Relaxed structures from a DFT study of a Ge dangling bond (backed by three Ge) near the interface of Al2O3 on Ge(001)

They can include metastable forms and reference structures, such as a clean host or a free molecule. Learned potentials proposed many of the starting structures, and made any amorphous part.

A reaction's end (Al52Ge96H5O90, net moment 1 μB), relaxed in r2SCAN:
243
Lattice="11.3521 0 0 0 11.3521 0 0.9681 0.4424 29.8057" pbc="T T T"
O 8.543 8.764 0.094
Ge 2.087 1.979 0.515
Ge 4.407 4.233 0.496
Ge 5.025 10.596 0.458
Ge 7.503 1.426 0.714
Ge 10.592 4.894 0.739
Ge 1.079 6.55 0.818
Ge 7.468 7.472 0.857
Ge 9.904 9.736 0.88
Ge 3.357 0.346 1.917
Ge 5.988 2.945 1.936
Ge 0.299 3.04 1.907
Ge 3.08 5.748 1.965
Ge 5.833 8.819 2.003
Ge 8.851 5.872 2.116
Ge 0.251 8.486 2.083
Ge 8.783 0.068 2.221
Ge 1.756 10.144 3.237
Ge 4.464 7.269 3.346
Ge 10.291 1.574 3.4
Ge 7.339 4.433 3.388
Ge 4.641 1.614 3.527
Ge 1.75 4.316 3.47
Ge 10.188 7.251 3.636
Ge 7.334 10.015 3.572
Ge 0.358 0.152 4.794
Ge 8.798 2.99 4.791
Ge 5.924 5.871 4.799
Ge 3.075 8.696 4.774
Ge 5.977 0.145 4.941
Ge 3.152 2.963 4.922
Ge 0.309 5.759 4.886
Ge 8.766 8.657 4.999
Ge 1.723 1.537 6.31
Ge 7.415 1.592 6.293
Ge 4.543 4.45 6.274
Ge 10.205 4.374 6.276
Ge 7.327 7.217 6.331
Ge 1.689 7.263 6.253
Ge 4.5 10.062 6.267
Ge 10.244 10.127 6.272
Ge 8.826 0.172 7.71
Ge 0.265 2.964 7.702
Ge 5.957 3.011 7.681
Ge 8.78 5.789 7.698
Ge 3.111 5.852 7.686
Ge 0.259 8.659 7.683
Ge 5.913 8.668 7.713
Ge 3.117 11.463 7.721
Ge 4.552 1.558 9.106
Ge 1.693 4.41 9.11
Ge 7.365 4.398 9.127
Ge 10.182 7.235 9.115
Ge 4.504 7.251 9.134
Ge 1.664 10.068 9.116
Ge 7.362 10.102 9.11
Ge 10.216 1.573 9.158
Ge 3.087 2.931 10.513
Ge 8.751 2.967 10.547
Ge 5.944 5.834 10.514
Ge 11.612 5.82 10.54
Ge 8.734 8.641 10.525
Ge 3.071 8.667 10.528
Ge 11.625 11.488 10.55
Ge 5.982 0.185 10.566
Ge 4.55 4.351 11.871
Ge 10.174 4.374 11.936
Ge 4.491 10.105 11.905
Ge 10.134 10.103 11.914
Ge 1.698 1.52 12.013
Ge 1.65 7.285 11.97
Ge 7.3 7.257 11.993
Ge 7.388 1.595 12.066
Ge 3.117 5.759 13.217
Ge 8.74 5.78 13.336
Ge 11.514 2.875 13.372
Ge 5.924 3.046 13.448
Ge 5.835 8.726 13.372
Ge 11.55 8.76 13.355
Ge 3.169 11.465 13.45
Ge 8.793 11.457 13.462
Ge 1.658 4.361 14.578
Ge 4.439 7.162 14.7
Ge 10.1 7.303 14.681
Ge 4.652 1.498 14.925
Ge 7.475 4.352 14.912
Ge 1.642 10.111 14.872
Ge 7.159 10.212 14.854
Ge 10.26 1.452 15.013
Ge 11.602 5.842 15.86
Ge 2.906 2.811 15.985
Ge 6.243 6.148 16.025
Ge 2.658 8.221 16.045
Ge 8.52 8.643 16.023
Ge 8.395 2.439 16.212
Ge 6.493 0.761 16.475
Ge 0.624 0.339 16.565
O 1.341 7.018 16.837
O 7.324 7.432 16.771
H 10.919 5.094 17.015
O 1.643 1.923 17.053
H 3.511 11.323 17.313
O 3.443 8.951 17.383
O 9.158 9.545 17.361
O 3.341 3.662 17.508
O 6.109 3.322 17.604
H 3.772 0.521 17.737
O 5.605 6.017 17.707
O 8.783 2.63 17.964
Al 4.892 4.399 18.135
O 11.804 10.898 18.09
O 6.313 0.842 18.346
O 6.177 9.397 18.338
Al 1.78 3.174 18.563
Al 1.022 6.739 18.629
Al 6.567 7.584 18.581
Al 4.462 9.074 18.72
Al 7.099 2.507 18.823
O 1.721 5.107 18.848
O 11.403 3.084 19.014
Al 8.757 9.366 19.042
O 1.468 8.261 19.271
O 10.776 6.196 19.37
O 8.175 7.683 19.363
Al 11.901 9.726 19.422
Al 9.876 2.201 19.573
O 5.017 7.679 19.639
Al 6.166 10.9 19.627
O 4.374 4.698 19.751
O 4.322 10.468 19.78
O 10.297 9.059 19.867
O 7.886 10.522 19.972
O 8.162 1.763 20.091
Al 11.148 4.554 20.098
O 2.504 2.982 20.204
O 6.809 3.69 20.172
Al 2.703 4.882 20.364
Al 9.856 7.376 20.404
O 10.305 0.723 20.552
O 9.693 3.73 20.661
O 1.402 10.683 20.733
Al 5.509 4.379 21.081
Al 3.142 10.508 21.094
O 3.01 6.484 21.169
Al 8.201 0.36 21.313
O 1.054 4.917 21.314
O 6.24 0.366 21.38
Al 8.139 3.228 21.379
Al 4.585 7.462 21.359
Al 11.605 0.427 21.642
O 5.608 6.008 21.689
O 8.813 6.922 21.822
O 11.207 7.329 21.799
Al 2.709 2.36 21.884
O 3.484 0.674 21.978
O 4.533 3.282 22.044
Al 1.435 6.546 21.993
O 3.567 8.992 21.969
O 6.304 8.267 22.155
O 0.977 1.867 22.335
Al 7.128 6.642 22.311
O 8.467 1.764 22.453
O 7.474 4.469 22.485
Al 5.111 0.661 22.749
O 8.353 10.36 22.7
Al 10.031 7.081 23.11
O 11.25 10.869 23.145
Al 6.819 9.555 23.22
O 2.592 3.214 23.522
O 1.779 6.622 23.649
O 5.27 10.415 23.576
Al 3.929 9.143 23.712
Al 4.323 3.431 23.814
Al 9.713 10.27 23.922
Al 8.814 1.866 24.144
Al 0.893 2.667 24.051
O 7.425 6.448 24.054
O 4.958 1.782 24.158
Al 7.162 4.588 24.213
O 9.957 8.48 24.185
O 10.387 5.787 24.288
O 10.273 2.869 24.357
O 4.492 7.679 24.39
O 5.31 4.78 24.522
Al 1.063 10.896 24.536
O 7.386 2.776 24.649
O 2.654 10.047 24.603
Al 12.134 5.896 24.772
O 7.13 9.06 24.943
O 9.052 11.623 24.936
O 1.304 1.212 25.06
O 0.836 4.198 25.195
Al 9.96 4.345 25.402
Al 4.911 6.37 25.424
Al 7.678 7.423 25.476
O 11.289 10.035 25.597
O 8.19 4.702 25.774
Al 5.227 1.442 25.93
Al 10.743 8.269 25.968
O 6.62 11.706 26.145
O 12.03 6.977 26.165
O 3.758 0.583 26.362
Al 7.319 3.223 26.411
Al 6.467 9.971 26.37
Al 3.271 10.143 26.357
O 6.338 6.865 26.519
O 9.089 7.642 26.474
O 2.774 3.092 26.628
Al 2.165 1.427 26.741
O 3.775 5.88 26.694
Al 8.439 11.698 26.699
O 5.631 2.954 26.769
Al 0.939 3.802 26.978
O 2.788 8.502 26.959
O 4.898 9.619 26.99
O 8.485 2.128 27.053
O 10.473 3.988 27.061
O 1.76 10.965 27.242
Al 2.165 6.826 27.273
O 7.974 9.987 27.362
Al 11.325 10.572 27.432
O 11.991 2.137 27.533
O 10.043 11.74 27.517
Al 3.498 4.334 27.582
O 10.76 8.919 27.687
Al 10.176 2.244 27.802
O 1.801 5.072 27.86
Al 9.032 8.687 28.004
Al 6.407 6.82 28.32
Al 3.882 8.611 28.455
O 6.277 5.178 28.901
O 8.007 7.482 28.929
H 5.548 10.552 28.911
O 2.699 1.354 28.983
O 2.546 7.327 28.976
Al 2.17 11.05 29.017
O 5.246 7.781 29.094
H 10.982 5.077 29.167
O 11.796 10.831 29.314
O 3.982 3.783 29.351
O 9.693 2.547 29.491
O 3.303 9.906 29.491
O 7.334 0.754 29.704

A reaction's end (Al52Ge96H5O90, net moment 1 μB), relaxed in r2SCAN:
243
Lattice="11.3521 0 0 0 11.3521 0 0.9681 0.4424 29.8057" pbc="T T T"
O 8.526 8.773 0.089
Ge 5.018 10.591 0.424
Ge 2.069 1.966 0.52
Ge 4.405 4.239 0.489
Ge 7.497 1.429 0.703
Ge 10.589 4.891 0.721
Ge 1.074 6.548 0.815
Ge 7.465 7.468 0.834
Ge 9.886 9.728 0.882
Ge 3.354 0.333 1.897
Ge 5.982 2.945 1.921
Ge 0.29 3.042 1.901
Ge 3.076 5.746 1.958
Ge 5.822 8.81 1.972
Ge 8.847 5.87 2.096
Ge 0.241 8.482 2.076
Ge 8.773 0.069 2.211
Ge 1.752 10.139 3.22
Ge 4.46 7.269 3.331
Ge 10.282 1.573 3.387
Ge 7.337 4.431 3.368
Ge 4.634 1.609 3.504
Ge 1.747 4.312 3.458
Ge 7.32 10.005 3.545
Ge 10.181 7.243 3.622
Ge 0.356 0.152 4.777
Ge 8.796 2.995 4.777
Ge 5.925 5.871 4.778
Ge 3.076 8.698 4.761
Ge 5.971 0.138 4.913
Ge 3.15 2.956 4.902
Ge 0.305 5.755 4.867
Ge 8.758 8.655 4.974
Ge 4.544 4.444 6.247
Ge 1.684 7.259 6.228
Ge 10.237 10.124 6.244
Ge 1.723 1.534 6.291
Ge 7.406 1.583 6.258
Ge 10.207 4.375 6.261
Ge 7.33 7.213 6.309
Ge 4.502 10.064 6.252
Ge 5.956 2.998 7.649
Ge 8.823 0.18 7.676
Ge 0.271 2.965 7.68
Ge 3.111 5.849 7.654
Ge 8.786 5.792 7.68
Ge 0.255 8.658 7.655
Ge 5.921 8.666 7.687
Ge 3.118 11.464 7.704
Ge 4.545 1.565 9.091
Ge 10.215 1.575 9.121
Ge 1.697 4.415 9.087
Ge 7.377 4.375 9.085
Ge 4.507 7.247 9.092
Ge 10.189 7.239 9.101
Ge 1.661 10.062 9.084
Ge 7.369 10.107 9.077
Ge 5.948 5.807 10.446
Ge 5.982 0.182 10.531
Ge 3.081 2.947 10.508
Ge 8.774 2.974 10.526
Ge 11.625 5.824 10.526
Ge 3.067 8.652 10.484
Ge 8.762 8.676 10.504
Ge 11.623 11.492 10.505
Ge 4.556 4.378 11.85
Ge 4.473 10.099 11.848
Ge 10.212 4.365 11.932
Ge 7.315 7.227 11.88
Ge 10.181 10.121 11.918
Ge 1.647 1.532 11.978
Ge 7.412 1.573 12.014
Ge 1.675 7.279 11.96
Ge 3.135 5.77 13.243
Ge 5.819 8.636 13.229
Ge 8.81 5.86 13.264
Ge 11.482 2.852 13.43
Ge 5.976 3.063 13.356
Ge 11.619 8.785 13.357
Ge 3.112 11.468 13.366
Ge 8.852 11.504 13.453
Ge 1.699 4.332 14.596
Ge 7.246 10.039 14.582
Ge 4.621 1.525 14.71
Ge 4.4 7.246 14.722
Ge 10.16 7.344 14.673
Ge 7.472 4.46 14.765
Ge 1.633 10.182 14.923
Ge 10.056 1.59 15.162
Ge 11.672 5.874 15.834
Ge 6.214 6.149 15.928
Ge 2.984 2.783 16.007
Ge 8.52 8.596 16.023
Ge 5.846 11.303 16.058
Ge 2.694 8.331 16.175
Ge 8.05 2.72 16.433
H 4.676 10.459 16.54
Ge 11.88 0.417 16.589
O 7.467 7.231 16.677
O 1.409 7.044 16.823
H 10.969 5.162 17.002
O 1.718 1.911 17.078
H 6.622 0.549 17.208
O 9.082 9.514 17.372
O 6.401 3.242 17.496
O 3.524 3.563 17.528
O 3.466 8.891 17.599
O 5.702 5.878 17.653
O 8.788 2.558 18.069
O 6.426 9.129 18.142
O 11.737 10.946 18.098
Al 5.081 4.252 18.177
Al 6.601 7.344 18.533
Al 1.84 3.157 18.574
Al 1.015 6.705 18.614
Al 4.753 9.113 18.707
O 1.812 5.09 18.786
Al 7.08 2.425 19.008
O 11.45 3.056 19.038
Al 8.392 9.336 19
O 5.808 1.275 19.2
O 1.266 8.261 19.256
O 10.775 6.14 19.351
O 8.155 7.546 19.363
Al 11.725 9.737 19.417
Al 9.913 2.198 19.596
O 5.111 7.648 19.618
O 4.532 4.659 19.776
O 10.082 9.118 19.837
O 4.455 10.379 19.901
O 6.953 3.796 20.129
Al 11.178 4.535 20.122
O 7.698 10.57 20.062
O 8.221 1.721 20.206
O 2.569 2.988 20.196
Al 6.036 11.269 20.189
Al 2.825 4.881 20.313
Al 9.808 7.387 20.336
O 10.326 0.644 20.591
O 9.761 3.687 20.731
O 1.392 10.657 20.711
O 3.042 6.507 21.099
Al 3.128 10.463 21.098
Al 5.692 4.404 21.201
O 1.13 4.917 21.264
Al 4.588 7.493 21.316
Al 8.574 11.639 21.332
Al 8.197 3.168 21.426
Al 11.671 0.406 21.677
O 5.675 6.1 21.72
O 11.198 7.309 21.728
O 8.791 6.962 21.826
Al 2.739 2.395 21.879
Al 1.451 6.558 21.922
O 3.46 0.649 22.019
O 3.538 8.975 22.012
O 6.237 11.481 21.97
O 4.547 3.336 22.078
O 6.255 8.468 22.148
O 0.989 1.886 22.317
Al 7.098 6.926 22.33
O 8.627 1.716 22.497
O 7.284 4.256 22.487
O 8.514 10.335 22.683
Al 4.916 0.593 23.069
Al 10.057 7.084 23.069
Al 6.769 9.86 23.109
O 11.287 10.876 23.175
O 2.574 3.24 23.515
O 1.751 6.649 23.591
Al 4.293 3.474 23.837
Al 3.864 9.064 23.774
O 5.119 10.373 23.883
O 7.411 6.449 24.012
Al 9.762 10.251 23.993
Al 0.892 2.678 24.053
Al 8.823 1.852 24.197
Al 7.128 4.583 24.2
O 10.022 8.449 24.182
O 4.842 1.835 24.31
O 10.391 5.774 24.253
O 10.282 2.87 24.404
O 4.447 7.597 24.399
O 5.303 4.776 24.572
Al 1.054 10.901 24.581
O 7.369 2.746 24.675
Al 12.14 5.905 24.735
O 2.593 10.005 24.651
O 7.156 9.14 24.853
O 9.027 11.607 24.98
O 1.318 1.223 25.065
O 0.858 4.216 25.196
Al 9.95 4.367 25.402
Al 7.657 7.494 25.403
Al 4.918 6.35 25.459
O 11.215 10.061 25.6
O 8.177 4.704 25.746
Al 10.737 8.248 25.956
Al 5.183 1.485 26.058
O 12.041 6.971 26.148
O 6.584 0.395 26.196
Al 6.435 9.992 26.29
O 3.736 0.572 26.45
Al 7.311 3.234 26.417
O 9.064 7.654 26.431
Al 3.264 10.137 26.374
O 6.351 6.904 26.496
O 2.779 3.084 26.644
O 3.793 5.876 26.739
Al 8.408 11.704 26.735
Al 2.138 1.429 26.762
O 5.63 2.998 26.859
Al 0.932 3.819 26.974
O 2.783 8.495 26.973
O 4.898 9.603 26.984
O 8.478 2.145 27.07
O 10.466 4.019 27.064
O 1.713 10.956 27.238
Al 2.168 6.816 27.279
O 7.935 9.98 27.336
Al 11.282 10.567 27.447
O 11.968 2.152 27.525
Al 3.51 4.32 27.599
O 10.01 11.743 27.565
O 10.739 8.9 27.68
Al 10.162 2.263 27.807
O 1.805 5.068 27.872
Al 9.001 8.684 27.961
Al 6.407 6.833 28.298
Al 3.894 8.61 28.451
O 6.264 5.193 28.892
O 8.013 7.474 28.91
H 5.545 10.56 28.871
O 2.653 1.35 28.991
O 2.554 7.324 28.982
Al 2.15 11.037 29.007
O 5.257 7.787 29.102
H 10.976 5.074 29.151
O 11.782 10.812 29.32
O 3.975 3.768 29.372
O 9.69 2.572 29.5
O 3.304 9.911 29.478
O 7.331 0.756 29.689

A reaction's end (Al52Ge96H5O90, net moment 1 μB), relaxed in r2SCAN:
243
Lattice="11.3521 0 0 0 11.3521 0 0.9681 0.4424 29.8057" pbc="T T T"
O 8.532 8.764 0.084
Ge 5.045 10.57 0.442
Ge 2.083 1.963 0.511
Ge 4.416 4.232 0.472
Ge 7.507 1.419 0.705
Ge 10.612 4.873 0.737
Ge 1.089 6.538 0.813
Ge 7.478 7.454 0.836
Ge 9.896 9.718 0.876
Ge 3.374 0.322 1.893
Ge 5.997 2.937 1.914
Ge 0.32 3.028 1.916
Ge 3.099 5.739 1.95
Ge 5.854 8.799 1.997
Ge 8.867 5.855 2.101
Ge 0.26 8.473 2.07
Ge 8.796 0.06 2.209
Ge 1.781 10.117 3.221
Ge 4.491 7.245 3.339
Ge 10.316 1.548 3.394
Ge 7.364 4.406 3.372
Ge 4.665 1.591 3.502
Ge 1.788 4.299 3.46
Ge 10.213 7.226 3.623
Ge 7.364 9.992 3.557
Ge 0.394 0.127 4.783
Ge 8.831 2.967 4.784
Ge 5.958 5.844 4.787
Ge 3.109 8.676 4.766
Ge 6.012 0.125 4.917
Ge 3.191 2.939 4.905
Ge 0.344 5.737 4.869
Ge 8.799 8.634 4.984
Ge 1.727 7.231 6.24
Ge 4.552 10.038 6.246
Ge 1.773 1.506 6.289
Ge 7.453 1.556 6.281
Ge 10.254 4.343 6.258
Ge 4.586 4.416 6.264
Ge 7.372 7.183 6.312
Ge 10.284 10.095 6.258
Ge 8.875 0.14 7.701
Ge 0.321 2.931 7.679
Ge 6.008 2.979 7.673
Ge 3.157 5.823 7.675
Ge 8.834 5.756 7.674
Ge 0.305 8.63 7.669
Ge 5.961 8.633 7.688
Ge 3.183 11.442 7.696
Ge 4.604 1.529 9.104
Ge 10.286 1.538 9.135
Ge 1.744 4.371 9.097
Ge 7.439 4.356 9.105
Ge 4.568 7.213 9.114
Ge 10.235 7.194 9.098
Ge 1.746 10.029 9.073
Ge 7.408 10.057 9.092
Ge 3.169 2.939 10.52
Ge 8.822 2.921 10.529
Ge 6.009 5.78 10.482
Ge 11.666 5.781 10.529
Ge 3.132 8.625 10.501
Ge 8.798 8.605 10.509
Ge 0.384 11.459 10.499
Ge 6.054 0.156 10.554
Ge 10.278 10.044 11.836
Ge 4.696 4.282 11.894
Ge 10.23 4.338 11.932
Ge 4.536 10.077 11.875
Ge 1.774 1.497 11.992
Ge 1.732 7.225 11.951
Ge 7.371 7.184 11.961
Ge 7.446 1.578 12.051
Ge 3.248 5.736 13.19
Ge 5.896 8.666 13.297
Ge 11.606 8.669 13.33
Ge 8.967 11.438 13.322
Ge 11.606 2.865 13.366
Ge 8.782 5.708 13.358
Ge 3.167 11.378 13.439
Ge 5.831 2.765 13.522
Ge 1.83 4.302 14.554
Ge 7.385 10.097 14.605
Ge 4.503 7.17 14.716
Ge 10.185 7.219 14.673
Ge 7.413 4.221 14.796
Ge 1.626 10.042 14.861
Ge 10.31 1.442 14.976
Ge 4.404 0.883 15.41
Ge 11.769 5.802 15.82
Ge 2.978 2.719 16.049
Ge 6.289 6.038 15.967
Ge 8.584 8.542 16.006
Ge 6.701 0.527 16.127
Ge 2.752 8.265 16.115
Ge 8.401 2.4 16.162
H 3.686 11.295 16.456
Ge 0.618 0.336 16.551
O 7.448 7.247 16.693
O 1.459 7.002 16.828
H 11.075 5.059 16.978
O 1.629 1.912 17.091
O 9.103 9.477 17.366
O 3.478 9.007 17.487
O 6.075 3.247 17.589
O 3.354 3.632 17.56
O 5.645 5.946 17.675
O 8.745 2.54 17.951
O 11.67 10.968 18.091
Al 4.915 4.363 18.192
O 6.393 9.206 18.173
Al 6.564 7.398 18.513
H 5.058 1.292 18.635
Al 1.758 3.182 18.563
Al 0.975 6.737 18.602
Al 4.7 9.15 18.657
O 1.71 5.111 18.846
Al 7.085 2.576 18.86
O 11.382 3.082 19.024
Al 8.407 9.344 18.982
O 5.864 1.193 19.147
O 1.267 8.295 19.221
O 10.728 6.185 19.345
O 8.109 7.581 19.372
Al 11.702 9.751 19.391
Al 9.852 2.223 19.547
O 5.037 7.701 19.594
O 4.434 4.72 19.816
O 10.069 9.132 19.84
O 4.405 10.44 19.853
O 7.722 10.585 20.047
O 8.136 1.758 20.123
O 6.884 3.819 20.117
Al 11.129 4.569 20.1
O 2.51 2.99 20.19
Al 6.052 11.128 20.201
Al 2.731 4.893 20.349
Al 9.766 7.408 20.342
O 10.269 0.695 20.582
O 9.683 3.724 20.671
O 1.352 10.69 20.689
O 2.96 6.534 21.104
Al 3.082 10.492 21.083
Al 5.637 4.447 21.199
Al 8.539 0.342 21.31
O 1.052 4.919 21.302
Al 4.506 7.505 21.281
Al 8.126 3.208 21.381
Al 11.624 0.434 21.657
O 5.62 6.151 21.708
O 11.151 7.336 21.733
O 8.749 6.976 21.821
Al 2.69 2.41 21.877
Al 1.384 6.57 21.942
O 6.208 11.531 21.915
O 3.43 0.672 21.996
O 3.519 9.009 21.985
O 4.509 3.348 22.067
O 6.254 8.525 22.121
O 0.949 1.903 22.31
Al 7.052 6.965 22.317
O 8.565 1.77 22.453
O 7.227 4.296 22.463
O 8.483 10.391 22.678
Al 4.895 0.626 23.037
Al 10.006 7.103 23.071
Al 6.765 9.872 23.134
O 11.262 10.896 23.155
O 2.539 3.259 23.506
O 1.717 6.677 23.6
Al 4.26 3.492 23.83
Al 3.852 9.096 23.753
O 5.109 10.408 23.844
Al 0.854 2.699 24.046
O 7.375 6.479 23.998
Al 9.742 10.281 23.986
Al 8.787 1.883 24.161
Al 7.093 4.611 24.183
O 9.975 8.474 24.174
O 4.819 1.854 24.29
O 10.357 5.798 24.25
O 10.249 2.894 24.376
O 4.434 7.626 24.374
O 5.269 4.801 24.552
O 2.577 10.029 24.63
Al 1.032 10.922 24.564
O 7.34 2.774 24.653
Al 12.104 5.926 24.739
O 7.132 9.16 24.855
O 9.001 11.644 24.957
O 1.29 1.244 25.05
O 0.823 4.234 25.185
Al 9.919 4.384 25.391
Al 4.89 6.378 25.445
Al 7.634 7.509 25.4
O 11.188 10.083 25.577
O 8.146 4.728 25.728
Al 10.707 8.27 25.948
Al 5.16 1.5 26.041
O 12.007 6.991 26.149
O 6.563 0.412 26.182
Al 6.42 10.011 26.302
O 3.713 0.588 26.428
Al 7.285 3.257 26.402
O 9.038 7.671 26.428
Al 3.24 10.152 26.364
O 6.326 6.921 26.485
O 2.759 3.103 26.622
O 3.767 5.893 26.72
Al 8.389 11.731 26.72
Al 2.119 1.449 26.75
O 5.603 3.017 26.834
Al 0.908 3.837 26.964
O 10.44 4.033 27.049
O 2.759 8.509 26.957
O 4.874 9.617 26.965
O 8.452 2.17 27.058
O 1.692 10.974 27.218
Al 2.144 6.832 27.273
O 7.923 10.003 27.33
Al 11.263 10.59 27.436
O 9.993 0.415 27.539
O 11.949 2.171 27.511
Al 3.493 4.335 27.585
O 10.717 8.926 27.662
Al 10.141 2.281 27.796
O 1.786 5.082 27.858
Al 8.983 8.702 27.965
Al 6.396 6.841 28.29
Al 3.874 8.619 28.438
O 6.263 5.196 28.869
O 7.998 7.485 28.906
H 5.569 10.517 28.898
O 2.639 1.365 28.973
O 2.54 7.334 28.972
Al 2.134 11.053 28.991
O 5.238 7.794 29.081
H 10.998 5.048 29.169
O 11.767 10.821 29.303
O 3.973 3.774 29.353
O 9.684 2.573 29.491
O 3.29 9.928 29.454
O 7.349 0.737 29.689
